Relaxed point defects in Ca2LaGeS4Cl3 (Cmc21)

Each is one defect in a periodic cell, named by the atoms that it adds and removes. Nearby atoms may have rearranged, and its site needn't be the most stable one. Unless it was free, the lattice is the bulk crystal's, which may come from another functional.

Ca in place of one Cl atom (Ca13Cl17Ge6La6S24, charge +1), loosely relaxed in r2SCAN:
66
Lattice="-9.4027 0 6.3564 4.7013 -8.7051 6.3564 4.7013 8.7051 6.3564" pbc="T T T"
S -0.07 -0.727 1.196
Ca 2.002 -1.347 3.021
Ca -1.906 -1.403 3.257
Ge -0.028 2.658 3.566
S 0.016 0.641 4.418
S 2.895 -5.093 4.52
S 0.118 -2.872 4.588
S 1.614 3.827 4.568
Cl 2.943 -0.998 5.559
Cl -6.368 -1.075 5.831
Cl -3.02 -1.115 5.759
Cl -4.686 2.301 5.955
Ca 2.096 1.476 6.25
Ca 2.715 -7.416 6.343
Ca -2.01 1.395 6.32
Ge 0.075 -2.713 6.804
La 0.028 5.218 6.838
Ge 4.693 5.896 6.773
S -0.133 -0.631 7.505
S 4.641 -5.837 7.713
S -1.63 -3.844 7.688
S 0.089 2.643 7.822
S 2.963 4.898 7.783
S -2.633 4.96 7.815
S 1.908 -3.519 7.854
Cl 3.09 0.956 8.787
Cl -2.974 1.062 8.829
Cl 6.366 1.079 8.809
Cl 1.727 -7.617 8.903
Cl -6.383 1.225 8.882
Cl -4.753 -2.289 9.016
Cl 0.121 6.608 9.26
Ca -2.079 -1.549 9.411
La -4.462 3.405 9.383
La 0.087 -5.276 9.606
Ca 1.512 -1.14 9.569
La 4.723 3.302 9.584
Ca 4.586 -2.87 9.844
Ge -4.681 -5.973 9.956
Ge 0.058 2.708 10.042
S -2.925 -4.926 10.863
S 2.967 -4.944 10.923
S -0.015 0.686 10.905
S -1.704 3.748 10.921
S -4.643 5.814 10.901
S -0.084 -2.868 11.007
S 1.821 3.698 10.955
Cl 3.162 -1.34 11.682
Cl -3.153 -0.868 11.705
Cl 6.348 -1.341 11.804
Cl -4.7 2.292 12.051
Cl 4.741 2.015 12.175
La -4.759 -3.23 12.356
Ca -2.665 -7.225 12.705
Ca -2.077 1.438 12.658
La 0.015 5.309 12.707
Ca 2.053 1.315 12.772
Ge -0.099 -2.991 13.359
S 0.276 -0.782 13.899
S 0.026 2.79 14.097
S -2.968 4.911 14.097
S -3.105 -2.691 14.39
Cl 3.105 1.109 15.285
Ca 2.116 -1.407 15.942
Ca -1.581 -1.086 15.86
S 0.107 0.695 17.187

Ca in place of one Cl atom (Ca13Cl17Ge6La6S24, charge +3), loosely relaxed in r2SCAN:
66
Lattice="-9.4027 0 6.3564 4.7013 -8.7051 6.3564 4.7013 8.7051 6.3564" pbc="T T T"
S -0.001 -0.597 1.279
Ca 2.05 -1.433 3.196
Ca -1.976 -1.297 3.221
Ge -0.004 2.754 3.698
S 2.924 -4.714 4.516
S -0.068 0.681 4.466
S -0.018 -2.819 4.611
S 1.743 3.725 4.677
Cl -6.375 -1.138 5.707
Cl -3.01 -1.105 5.748
Cl 3.056 -1.157 5.775
Cl -4.76 2.112 5.906
Ca 1.987 1.292 6.282
Ca -2.097 1.406 6.412
La -0.049 5.058 6.529
Ca 2.71 -6.66 6.554
Ge -0.029 -2.862 6.844
Ge 4.713 6.095 6.758
S 1.731 -3.934 7.746
S 0.006 -0.808 7.668
S 2.892 5.156 7.675
S 4.886 -5.725 7.848
S -1.771 -3.882 7.775
S 0.051 2.638 7.828
S -2.886 4.758 7.751
Cl 1.607 -7.608 8.795
Cl 6.418 1.188 8.787
Cl -6.403 1.084 8.939
Cl 0.096 6.557 8.94
Cl 2.986 0.994 8.957
Cl -3.008 1.099 9.011
Cl -4.662 -2.172 9.065
Cl 4.917 -2.18 9.171
La 4.577 3.592 9.389
Ca 1.915 -1.675 9.478
Ca -2.52 7.061 9.545
Ca -2.024 -1.426 9.561
La -4.747 3.312 9.606
La -0.093 -5.454 9.667
Ge -4.83 -5.934 10.008
Ge 0.022 2.727 10.055
Ca 4.859 0.05 10.542
S -3 -5.047 10.941
S 2.919 -4.947 10.94
S 0.019 0.683 10.886
S 1.779 3.765 10.939
S -1.718 3.852 10.894
S -4.767 5.913 10.905
S -0.031 -2.908 10.954
Cl 3.158 -1.19 12.075
Cl 4.707 2.144 12.096
Cl -2.916 -1.053 12.192
Cl -4.772 2.244 12.301
Ca -2.089 1.564 12.533
Ca -2.761 -7.402 12.717
La -4.57 -3.315 12.663
Ca 1.917 1.485 12.835
La 0.052 5.368 12.786
Ge 0.13 -2.846 13.159
S 0.325 -0.768 13.919
S -1.663 -3.761 14.1
S -0.107 2.836 14.141
S -2.988 5.007 14.057
Cl 2.943 1.015 15.319
Ca -1.661 -1.343 15.541
S -0.342 0.752 17.281

Ca in place of one Cl atom (Ca13Cl17Ge6La6S24, charge -1), loosely relaxed in r2SCAN:
66
Lattice="-9.4027 0 6.3564 4.7013 -8.7051 6.3564 4.7013 8.7051 6.3564" pbc="T T T"
S -0.016 -0.58 1.246
Ca 1.989 -1.339 3.078
Ca -1.958 -1.428 3.261
Ge -0.039 2.122 3.681
S 2.963 -4.866 4.297
S 0.125 -2.895 4.614
S 1.724 3.717 4.674
S -0.01 0.304 4.874
Cl 3.051 -0.902 5.51
Cl -6.415 -1.085 5.592
Cl -3.005 -1.144 5.814
Cl -4.699 2.139 5.922
Ca 2.822 -7.124 6.295
Ca 2.082 1.488 6.389
Ca -2.028 1.378 6.529
La 0.031 5.28 6.563
Ge 0.134 -2.841 6.847
Ge 4.667 6.065 6.757
S 4.93 -5.584 7.106
S -1.592 -3.94 7.674
S 1.919 -3.876 7.712
S 0.097 -0.837 7.778
S 0.038 2.764 7.842
S 2.982 5.023 7.789
S -2.987 4.903 7.89
S 4.866 -1.735 8.48
Cl -6.459 1.213 8.818
Cl 6.491 1.276 8.791
Cl 1.851 -7.58 8.887
Cl -4.701 -2.158 8.946
Cl 3.075 1.224 8.905
Cl -3.007 0.981 9.014
Cl 0.027 6.546 9.129
Ca 4.461 -4.118 9.213
Ca -1.918 -1.736 9.453
La 4.812 3.421 9.464
Ca 2.141 -1.311 9.58
La -4.584 3.331 9.63
La 0.152 -5.322 9.668
Ge -4.619 -5.89 9.858
Ge 0.099 2.726 10.052
S -2.813 -4.825 10.655
S 0.214 0.681 10.851
S 1.8 3.856 10.927
S -4.753 5.917 10.891
S 0.139 -2.875 10.999
S -1.722 3.656 10.96
S 2.931 -5.09 11.228
Cl -2.875 -1.077 11.831
Cl 4.838 2.138 12.041
Cl 3.087 -1.141 12.149
Cl 6.405 -1.07 12.108
Cl -4.606 2.203 12.243
La -4.705 -3.156 12.26
Ca -2.648 -7.251 12.514
Ca -1.839 1.271 12.663
Ca 2.216 1.522 12.688
La -0.075 5.358 12.653
Ge -0.324 -3.029 13.318
S -0.09 -0.814 13.95
S 0.094 2.836 13.998
S -2.951 5.076 14.017
Cl 3.153 1.081 15.218
Ca 1.944 -1.392 15.733
Ca -2.043 -1.169 15.916
S 0.038 0.758 17.042

Ca in place of one Cl atom (Ca13Cl17Ge6La6S24, charge -3), loosely relaxed in r2SCAN:
66
Lattice="-9.4027 0 6.3564 4.7013 -8.7051 6.3564 4.7013 8.7051 6.3564" pbc="T T T"
S -0.17 -0.547 1.291
Ca 1.876 -1.412 3.031
Ca -2.028 -1.341 3.395
Ge -0.025 2.22 3.76
S 2.799 -4.858 4.313
S -0.005 -2.849 4.592
S -0.284 0.408 4.927
S 1.806 3.539 5.014
Cl 3.03 -0.95 5.355
Cl -6.532 -1.019 5.729
Cl -3.159 -0.923 5.896
Ca -2.287 1.783 6.415
Ca 1.92 1.212 6.534
La -0.021 5.22 6.636
Ge 4.56 6.087 6.829
Ge 0.341 -3.063 6.942
S 4.393 -5.556 7.133
S -1.882 -3.728 7.508
S 0.308 -0.875 7.636
S -0.05 2.706 7.883
S 2.869 5.1 7.895
S -2.933 4.798 8.026
S 4.556 -1.76 8.353
Cl -6.56 1.152 8.8
Cl 1.705 -7.527 8.86
Cl -3.128 1.077 8.907
Cl 6.351 1.208 8.887
Cl -4.756 -2.162 8.988
Cl 2.988 1.263 9.053
La -0.244 -5.335 9.233
Ca 5.196 -4.092 9.207
Ca -1.849 -1.475 9.188
Cl -0.016 6.543 9.255
Ca 2.148 -1.311 9.604
La 4.687 3.489 9.569
La -4.798 3.375 9.724
Ge -4.812 -5.95 9.89
Ge -0.044 2.714 10.093
S 0.17 -2.986 10.26
S -2.96 -4.956 10.667
S 0.005 0.632 10.813
S 3.083 -4.844 11.025
S 1.698 3.757 10.985
S -4.87 5.956 10.982
S -1.791 3.678 11.075
Cl -2.734 -1.198 11.764
Cl 6.241 -1.18 11.885
Cl -0.172 -6.423 12.001
La -4.705 -3.167 12.201
Cl 2.971 -1.202 12.205
Cl -4.671 2.037 12.31
Cl 4.642 2.189 12.275
Ca -2.865 -7.071 12.642
Ca 7.301 1.377 12.582
Ca -1.995 1.268 12.706
Ca 1.891 1.314 12.744
La -0.014 5.406 12.692
Ge 0.008 -2.894 13.042
S -0.009 -0.675 14.012
S -0.087 2.85 14.037
S -3.073 5.045 14.029
S -1.813 -3.864 14.382
Cl 2.97 0.931 15.199
Ca -2.052 -1.295 15.693
Ca 1.885 -1.497 15.877
S -0.096 0.722 17.11

Ca in place of one Cl atom (Ca13Cl17Ge6La6S24, charge +2, atomic moments summing to 0.4 μB), relaxed in r2SCAN:
66
Lattice="-9.4027 0 6.3564 4.7013 -8.7051 6.3564 4.7013 8.7051 6.3564" pbc="T T T"
S -0.079 -0.677 1.235
Ca 1.974 -1.394 3.106
Ca -1.959 -1.412 3.24
Ge -0.023 2.611 3.62
S 2.928 -5.031 4.525
S -0.031 0.609 4.467
S 0.048 -2.88 4.613
S 1.675 3.767 4.561
Cl 2.988 -1.051 5.633
Cl -3.059 -1.1 5.721
Cl -6.383 -1.076 5.819
Cl -4.716 2.248 5.865
Ca 2.735 -7.325 6.341
Ca 2.02 1.395 6.325
Ca -2.088 1.403 6.376
La 0.022 5.243 6.681
Ge -0.004 -2.723 6.83
Ge 4.685 5.953 6.812
S -0.187 -0.625 7.529
S 4.697 -5.71 7.775
S -1.718 -3.802 7.757
S 0.006 2.716 7.81
S -2.931 4.908 7.771
S 2.933 4.951 7.779
S 1.816 -3.562 7.861
Cl 3.05 1.005 8.848
Cl 6.353 1.033 8.803
Cl 1.729 -7.592 8.87
Cl -6.436 1.137 8.897
Cl -3.067 1.124 8.924
Cl -4.74 -2.236 9.102
Cl 0.056 6.64 9.099
Ca -2.123 -1.412 9.508
Ca 1.53 -1.142 9.526
La -4.748 3.387 9.537
La 0.032 -5.345 9.561
La 4.7 3.328 9.567
Ca 4.724 -2.994 9.668
Ge -4.683 -5.968 9.934
Ge 0.016 2.773 10.038
S -2.93 -4.957 10.872
S 3.005 -4.925 10.923
S -0.048 0.734 10.883
S 1.791 3.763 10.938
S -1.722 3.854 10.908
S -0.123 -2.858 10.974
S -4.632 5.86 10.953
Cl 3.159 -1.38 11.627
Cl 6.298 -1.377 11.582
Cl -3.021 -1.002 12.063
Cl 4.758 2.029 12.142
Cl -4.763 2.252 12.169
La -4.718 -3.296 12.419
Ca -2.112 1.558 12.641
Ca -2.668 -7.236 12.714
Ca 2.084 1.419 12.699
La 0.018 5.354 12.767
Ge 0.052 -2.723 13.18
S 0.328 -0.647 13.877
S 0.01 2.815 14.075
S -2.983 4.932 14.127
S -1.789 -3.539 14.205
Cl 3.087 1.096 15.227
Ca -1.522 -1.106 15.783
Ca 2.127 -1.423 15.974
S 0.077 0.699 17.176

Ca in place of one Cl atom (Ca13Cl17Ge6La6S24, charge -2, atomic moments summing to 0.6 μB), loosely relaxed in r2SCAN:
66
Lattice="-9.4027 0 6.3564 4.7013 -8.7051 6.3564 4.7013 8.7051 6.3564" pbc="T T T"
S -0.162 -0.556 1.288
Ca 1.884 -1.437 3.034
Ca -2.032 -1.356 3.404
Ge -0.055 2.162 3.746
S 2.81 -4.864 4.286
S 0 -2.873 4.635
S -0.31 0.399 4.995
S 1.82 3.51 4.963
Cl 2.993 -0.972 5.384
Cl -6.531 -1.031 5.709
Cl -3.159 -0.957 5.911
Ca -2.293 1.808 6.417
Ca 1.911 1.199 6.576
La 0.028 5.234 6.576
Ge 4.565 6.084 6.807
Ge 0.358 -3.103 6.953
S 4.405 -5.58 7.106
S -1.822 -3.747 7.612
S 0.322 -0.941 7.724
S -0.05 2.742 7.867
S -2.972 4.803 7.909
S 2.873 5.095 7.87
S 4.568 -1.807 8.388
Cl -6.566 1.14 8.795
Cl 6.354 1.205 8.837
Cl 1.709 -7.511 8.868
Cl -3.129 1.098 8.912
Cl -4.749 -2.158 9.01
Cl 2.98 1.217 9.099
Ca 5.23 -4.16 9.163
Cl -0.027 6.557 9.186
Ca -1.868 -1.438 9.258
La -0.206 -5.315 9.353
La 4.685 3.472 9.538
Ca 2.17 -1.398 9.663
La -4.831 3.347 9.721
Ge -4.804 -5.958 9.864
Ge -0.051 2.757 10.076
S -2.961 -4.969 10.673
S 0.074 -2.932 10.657
S -0.007 0.684 10.822
S -4.861 5.951 10.948
S 3.072 -4.832 10.971
S -1.812 3.752 11.009
S 1.689 3.811 10.972
Cl -2.82 -1.108 11.797
Cl 6.274 -1.177 11.875
Cl -0.183 -6.469 12.023
La -4.707 -3.174 12.196
Cl 3.008 -1.173 12.234
Cl 4.663 2.207 12.23
Cl -4.701 2.066 12.309
Ca -2.885 -7.122 12.622
Ca 7.302 1.374 12.566
Ca -2.029 1.36 12.656
Ca 1.964 1.393 12.687
La -0.034 5.41 12.72
Ge 0.018 -2.858 13.098
S 0.002 -0.721 13.952
S -0.067 2.834 14.01
S -3.065 5.043 14.012
S -1.789 -3.869 14.228
Cl 2.979 0.993 15.185
Ca -2.081 -1.286 15.673
Ca 1.919 -1.477 15.867
S -0.102 0.697 17.051

Ca in place of one S atom (Ca13Cl18Ge6La6S23, charge +2), loosely relaxed in r2SCAN:
66
Lattice="-9.4027 0 6.3564 4.7013 -8.7051 6.3564 4.7013 8.7051 6.3564" pbc="T T T"
S 0.056 -0.784 1.493
Ge -0.022 2.539 3.725
S 2.977 -4.84 4.537
S 0.033 -2.812 4.549
S 1.735 3.839 4.524
Ca -0.055 -0.18 5.012
Cl -2.722 -0.689 5.385
Cl 2.643 -0.543 5.459
Cl -6.29 -1.1 5.732
Cl -4.942 2.187 5.762
La -0.094 5.343 6.209
Ca 2.684 -7.162 6.349
La 4.76 -3.401 6.486
Ca -2.47 2.137 6.613
Ca 2.411 2.068 6.596
Ge 0.036 -2.858 6.819
Ge 4.792 5.888 6.88
S -0.005 -0.775 7.644
S -1.739 -3.826 7.692
S 1.814 -3.793 7.729
S -0.013 2.804 7.696
S -3.064 4.829 7.74
S 3.049 4.753 7.722
S 4.695 -5.854 7.802
Cl 1.76 -7.619 8.869
Cl -4.496 -2.19 8.851
Cl -6.486 1.072 8.866
Cl 6.45 1.082 8.889
Cl -0.195 6.381 8.939
Cl -3.119 1.133 8.981
Cl 3.107 1.091 8.977
Cl 4.698 -2.114 9.082
Ca 2.34 7.096 9.093
Ca -7.041 -1.662 9.287
La -0.004 -5.373 9.52
Ca 2.02 -1.429 9.548
Ca -1.979 -1.372 9.56
La 4.843 3.306 9.619
La -4.865 3.38 9.617
Ge -4.69 -5.928 9.978
Ge 0.032 2.741 9.953
S 0.049 0.67 10.748
S 1.806 3.768 10.847
S -2.967 -4.92 10.93
S 2.899 -4.885 10.853
S -0.035 -2.857 10.933
S -1.685 3.742 10.919
S -4.677 5.909 11.019
Cl -3.186 -1.068 12.021
Cl 2.993 -1.085 12.079
Cl -4.479 2.234 12.19
Cl 4.729 2.182 12.23
Cl 6.443 -1.122 12.285
La 0.087 5.306 12.614
Ca -2.801 -7.304 12.717
Ca -1.901 1.339 12.699
Ca 2.041 1.43 12.687
Ge -0.076 -2.775 13.153
S -0.022 -0.728 13.988
S -2.843 4.821 14.041
S -1.835 -3.731 14.125
S 0.036 2.848 14.106
Cl 3.035 1.069 15.223
Ca 1.957 -1.37 15.917
Ca -2.021 -1.406 15.976
S -0.05 0.709 17.169

Ca in place of one S atom (Ca13Cl18Ge6La6S23, charge +4), loosely relaxed in r2SCAN:
66
Lattice="-9.4027 0 6.3564 4.7013 -8.7051 6.3564 4.7013 8.7051 6.3564" pbc="T T T"
S -0.06 -0.668 1.254
Ca 2.038 -1.383 2.998
Ca 1.529 3.773 3.242
Ca -1.913 -1.571 3.32
Ge -1.04 2.145 3.259
S -0.062 0.61 4.416
S 2.93 -4.981 4.511
S 0.149 -2.855 4.649
Cl 3.104 3.015 5.247
Cl 3.034 -0.973 5.554
Cl -2.989 -1.121 5.784
Cl -6.372 -1.097 5.865
Cl -4.602 2.202 5.865
La 4.493 -3.283 6.228
Ca -2.014 1.309 6.504
Ca 1.764 1.124 6.617
La 0.04 5.519 6.766
Ge 4.663 5.972 6.812
Ge 0.028 -2.775 6.858
S 4.568 -5.943 7.679
S -0.042 -0.725 7.71
S -1.732 -3.795 7.769
S 1.8 -3.717 7.833
S -0.044 2.867 7.822
S 2.91 5.003 7.831
S -2.748 5.056 7.755
Cl 6.396 1.124 8.807
Cl -6.443 1.393 8.822
Cl 1.73 -7.571 8.892
Cl 3.145 1.021 8.883
Cl -3.023 0.946 9.014
Cl 4.934 -2.489 9.09
Cl -4.72 -2.213 9.086
Cl 0.028 6.668 9.259
La -4.24 3.385 9.518
La -0.08 -5.244 9.64
Ca -2.055 -1.542 9.619
Ca 2.044 -1.394 9.612
La 4.71 3.371 9.604
Ge -4.659 -5.93 9.99
Ge 0.084 2.713 10.05
S 0.158 0.653 10.817
S 3.072 -4.972 10.949
S 1.793 3.809 10.947
S -4.7 5.874 10.931
S -2.966 -4.88 11.018
S 0.057 -2.795 11.024
S -1.713 3.65 11.039
Cl 6.423 -1.203 11.969
Cl 3.122 -1.085 12.102
Cl -3.015 -1.122 12.189
Cl 4.772 2.177 12.224
Ca 7.37 1.309 12.462
Ca -2.613 -7.296 12.604
Ca 2.145 1.474 12.735
Ca -1.739 1.27 12.766
La 0.025 5.354 12.795
Ge 0.17 -2.669 13.212
S 0.14 -0.627 14.003
S 0.104 2.854 14.143
S -3.014 4.901 14.082
S -1.523 -3.794 14.176
Cl 3.137 1.137 15.31
Ca -1.877 -1.272 15.81
Ca 2.028 -1.291 16.034
S 0.067 0.693 17.117

Ca in place of one S atom (Ca13Cl18Ge6La6S23, charge -2), relaxed in r2SCAN:
66
Lattice="-9.4027 0 6.3564 4.7013 -8.7051 6.3564 4.7013 8.7051 6.3564" pbc="T T T"
S -0.064 -0.002 1.935
S 0.072 -2.852 3.707
Ge -0.042 2.524 3.813
S 1.709 3.868 4.532
S 2.926 -4.989 4.634
Ca 0.007 -0.472 4.787
Cl -2.706 -0.92 5.28
Cl 2.675 -0.902 5.397
Cl -6.333 -1.151 5.94
Cl -4.874 2.129 5.866
La -0.062 5.291 6.284
La 4.525 -3.253 6.433
Ca -2.263 1.697 6.483
Ca 2.236 1.877 6.507
Ca 2.791 -7.193 6.62
Ge -0.064 -2.742 6.74
Ge 4.808 5.746 6.841
S 2.974 4.428 7.544
S -0.075 -0.458 7.645
S -2.977 4.858 7.728
S -0.052 2.859 7.782
S 4.654 -5.544 7.936
S -1.832 -3.713 7.939
S 1.732 -3.667 7.918
Ca -7.315 -1.683 8.673
Ca 2.603 6.952 8.793
Cl 6.479 0.95 8.927
Cl 3.061 1.048 8.934
Cl -3.068 1.114 8.943
Cl 1.566 -7.545 9.001
Cl -4.648 -2.171 9
Cl -6.386 1.075 8.973
Cl -0.077 6.485 8.96
Cl 4.673 -2.067 9.077
Ca 1.899 -1.352 9.509
La 4.851 3.266 9.515
La -4.805 3.379 9.52
La -0.04 -5.271 9.579
Ca -1.969 -1.342 9.551
Ge 0.07 2.759 10.014
Ge -4.689 -5.997 10.122
S -4.648 5.762 10.849
S 0.023 0.718 10.891
S -1.638 3.809 10.913
S 2.886 -4.925 11.016
S -0.034 -2.788 10.997
S 1.837 3.732 10.973
S -3.02 -4.917 11.081
Cl 3.044 -1.096 12.038
Cl -4.61 1.978 12.009
Cl -3.085 -1.062 12.073
Cl 6.52 -1.156 12.342
Cl 4.747 2.168 12.281
Ca 2.094 1.374 12.767
Ca -1.987 1.546 12.78
La 0.126 5.202 12.814
Ca -2.889 -7.162 12.957
Ge -0.019 -2.758 13.218
S -2.736 4.383 13.865
S -1.813 -3.734 14.086
S 0.042 -0.72 14.061
S 0.138 2.739 14.236
Cl 3.002 1.054 15.337
Ca -1.989 -1.533 15.993
Ca 2.007 -1.459 15.984
S 0.007 0.647 17.323

Ca in place of one S atom (Ca13Cl18Ge6La6S23, charge +3, atomic moments summing to 0.6 μB), loosely relaxed in r2SCAN:
66
Lattice="-9.4027 0 6.3564 4.7013 -8.7051 6.3564 4.7013 8.7051 6.3564" pbc="T T T"
S 0.036 -0.784 1.463
Ge -0.023 2.798 3.568
S 0.025 -2.725 4.54
S 2.971 -4.854 4.555
S 1.728 3.749 4.563
Ca 0.002 -0.078 5.007
Cl -2.654 -0.545 5.397
Cl 2.668 -0.511 5.447
Cl -6.274 -1.111 5.737
Ca 2.649 -7.24 6.294
La -0.105 5.357 6.321
Ca -2.495 2.042 6.668
Ca 2.46 2.032 6.718
Ge 0.038 -2.797 6.814
Ge 4.77 5.88 6.864
S 0.011 -0.716 7.632
S 4.685 -5.885 7.721
S -1.745 -3.764 7.675
S 1.812 -3.749 7.718
S -0.016 2.787 7.7
S -3.034 4.81 7.718
S 3.028 4.752 7.731
Cl 1.772 -7.625 8.833
Cl -6.52 1.094 8.846
Cl -4.508 -2.215 8.889
Cl 6.441 1.102 8.902
Cl -3.149 1.087 9.031
Cl -0.172 6.39 8.993
Cl 4.698 -2.179 9.077
Cl 3.142 1.086 9.086
Ca 2.375 7.088 9.159
Ca -7.049 -1.641 9.259
La -0.043 -5.39 9.443
Ca 2.014 -1.412 9.541
Ca -1.962 -1.401 9.557
La -4.818 3.368 9.606
La 4.851 3.339 9.676
Ge -4.701 -5.944 9.984
Ge 0.022 2.73 9.963
S 0.038 0.661 10.759
S 2.9 -4.967 10.867
S -2.978 -4.922 10.924
S 0.001 -2.897 10.918
S -1.707 3.733 10.91
S 1.786 3.768 10.866
S -4.717 5.883 11.004
Cl -3.17 -1.068 12.026
Cl -0.229 -6.472 12.083
Cl 2.997 -1.123 12.081
Cl -4.485 2.243 12.188
Cl 6.42 -1.165 12.251
Cl 4.71 2.214 12.293
La 0.06 5.279 12.644
Ca -2.754 -7.331 12.656
Ca -1.915 1.349 12.702
Ca 2.027 1.395 12.682
La -4.645 -3.352 12.783
Ge -0.066 -2.802 13.139
S -0.011 -0.754 13.971
S -2.866 4.821 14.045
S -1.827 -3.753 14.121
S 0.036 2.828 14.114
Cl 3.023 1.042 15.226
Ca -2.023 -1.39 15.932
Ca 1.949 -1.397 15.923
S -0.049 0.688 17.16

Ca in place of one S atom (Ca13Cl18Ge6La6S23, charge -1, atomic moments summing to 0.6 μB), relaxed in r2SCAN:
66
Lattice="-9.4027 0 6.3564 4.7013 -8.7051 6.3564 4.7013 8.7051 6.3564" pbc="T T T"
S -0.051 -0.223 2.083
Ge -0.031 2.602 3.819
S 0.015 -2.882 4.245
S 1.737 3.924 4.538
S 2.938 -5 4.608
Ca 0.04 -0.268 4.877
Cl 2.739 -0.88 5.422
Cl -2.657 -0.727 5.439
Cl -4.956 2.13 5.782
Cl -6.355 -1.128 5.917
La -0.01 5.338 6.338
La 4.624 -3.33 6.381
Ca -2.389 2.015 6.446
Ca 2.753 -7.232 6.585
Ca 2.349 2.063 6.584
Ge 0.002 -2.787 6.788
Ge 4.781 5.994 6.769
S 0.065 -0.622 7.661
S 2.993 4.606 7.666
S -2.99 4.805 7.655
S 1.763 -3.792 7.808
S -1.817 -3.74 7.794
S -0.051 2.813 7.75
S 4.681 -5.653 7.901
Cl 6.462 0.979 8.911
Cl -3.061 1.09 8.854
Cl 1.594 -7.565 9.002
Cl -4.574 -2.209 8.986
Cl 4.702 -2.057 8.956
Cl -6.406 1.066 8.994
Cl 3.066 1.071 8.971
Cl -0.148 6.463 9.035
Ca -7.215 -1.722 9.08
Ca 2.504 6.94 9.152
La -0.093 -5.328 9.509
Ca 2.018 -1.476 9.518
Ca -1.945 -1.346 9.488
La 4.86 3.315 9.522
La -4.789 3.351 9.527
Ge 0.008 2.737 9.999
Ge -4.704 -6.039 10.071
S -4.664 5.758 10.74
S 0.022 0.675 10.813
S 2.936 -4.76 10.908
S -0.04 -2.831 10.927
S -1.735 3.72 10.919
S 1.746 3.766 10.943
S -3.008 -4.981 11.003
Cl -3.08 -1.103 12.004
Cl 3.062 -1.104 12.043
Cl -4.547 2.018 12.069
Cl 4.737 2.155 12.239
Cl 6.528 -1.148 12.303
Ca 2.069 1.389 12.674
Ca -1.946 1.369 12.754
La -0.031 5.188 12.79
Ca -2.879 -7.269 12.937
Ge -0.043 -2.802 13.151
S -1.823 -3.785 14.032
S 0.016 -0.754 13.984
S -2.789 4.617 13.976
S 0.086 2.714 14.189
Cl 2.979 1.043 15.238
Ca -2.007 -1.546 15.939
Ca 1.953 -1.414 15.959
S -0.019 0.611 17.295

Ca in place of one Ge atom (Ca13Cl18Ge5La6S24, charge -2), loosely relaxed in r2SCAN:
66
Lattice="-9.4027 0 6.3564 4.7013 -8.7051 6.3564 4.7013 8.7051 6.3564" pbc="T T T"
S -0.001 -0.625 1.244
Ca -1.903 -1.323 3.295
Ca 1.869 -1.315 3.276
Ca -0.015 2.699 3.397
S 2.916 -4.928 4.386
S 0.004 -2.965 4.655
S -0.036 0.409 4.659
S 1.952 3.849 4.799
Cl -6.368 -1.102 5.653
Cl 3.029 -1.082 5.733
Cl -3.026 -1.127 5.809
Cl -4.732 2.07 5.838
La 0.026 5.27 6.342
Ca 1.943 1.395 6.354
Ca -1.997 1.451 6.364
Ge 4.699 6.008 6.841
Ge 0.022 -2.788 6.874
S 4.69 -5.862 7.192
S -1.714 -3.809 7.806
S 1.799 -3.803 7.755
S 0.036 -0.76 7.764
S -0.008 2.826 7.829
S -3.035 4.931 7.908
S 2.988 5.035 7.873
Cl 1.835 -7.517 8.828
Cl 6.386 1.028 8.868
Cl -3.096 1.129 8.919
Cl 3.007 1.056 8.91
Cl -6.548 1.187 8.856
Cl 4.708 -2.241 8.953
Cl -4.757 -2.103 9.01
Cl 0.044 6.577 8.993
Ca -2.056 -1.417 9.499
La 4.729 3.338 9.49
Ca 2.055 -1.524 9.588
La 0.144 -5.301 9.675
La -4.868 3.404 9.724
Ge -4.684 -5.955 9.929
Ge -0.004 2.76 10.044
S -2.915 -4.898 10.768
S 0.008 0.693 10.832
S -0.081 -2.786 10.996
S -1.757 3.766 10.977
S 1.75 3.779 10.958
S -4.626 5.948 10.973
S 2.758 -4.812 11.16
Cl -3.022 -1.074 12.032
Cl 6.381 -1.111 12.014
Cl 3.011 -1.108 12.114
Cl 4.708 2.13 12.099
Cl -4.667 2.136 12.319
Ca 7.383 1.41 12.526
Ca -2.696 -7.291 12.556
La -4.703 -3.38 12.588
Ca -1.991 1.383 12.698
Ca 2.053 1.426 12.69
La -0.031 5.35 12.758
Ge -0.016 -2.778 13.224
S -0.023 -0.701 13.991
S -1.804 -3.78 14.1
S 0.016 2.811 14.063
S -2.941 5.014 14.128
Cl 3.122 1.114 15.203
Ca 2.054 -1.387 15.823
Ca -2.022 -1.495 15.875
S 0.025 0.669 17.037
